Relaxed surfaces of Pt2Ru3 (P4/nmm)

Miller indices refer to the conventional cell with roughly a = 2.7 Å, c = 19.3 Å. A slab's termination, or an adsorbate's site, needn't be the most stable one. Unless it was free, the lattice is the bulk crystal's, which may come from another functional.

A (001) slab (4 Pt and 6 Ru atoms), relaxed in r2SCAN:
10
Lattice="2.7054 0 0 0 2.7054 0 0 0 31.7353" pbc="T T F"
Pt 2.029 2.029 7.266
Ru 0.676 0.676 9.203
Ru 2.029 2.029 10.947
Pt 0.676 0.676 12.974
Ru 2.029 2.029 15.001
Ru 0.676 0.676 16.735
Pt 2.029 2.029 18.761
Ru 0.676 0.676 20.788
Ru 2.029 2.029 22.533
Pt 0.676 0.676 24.47
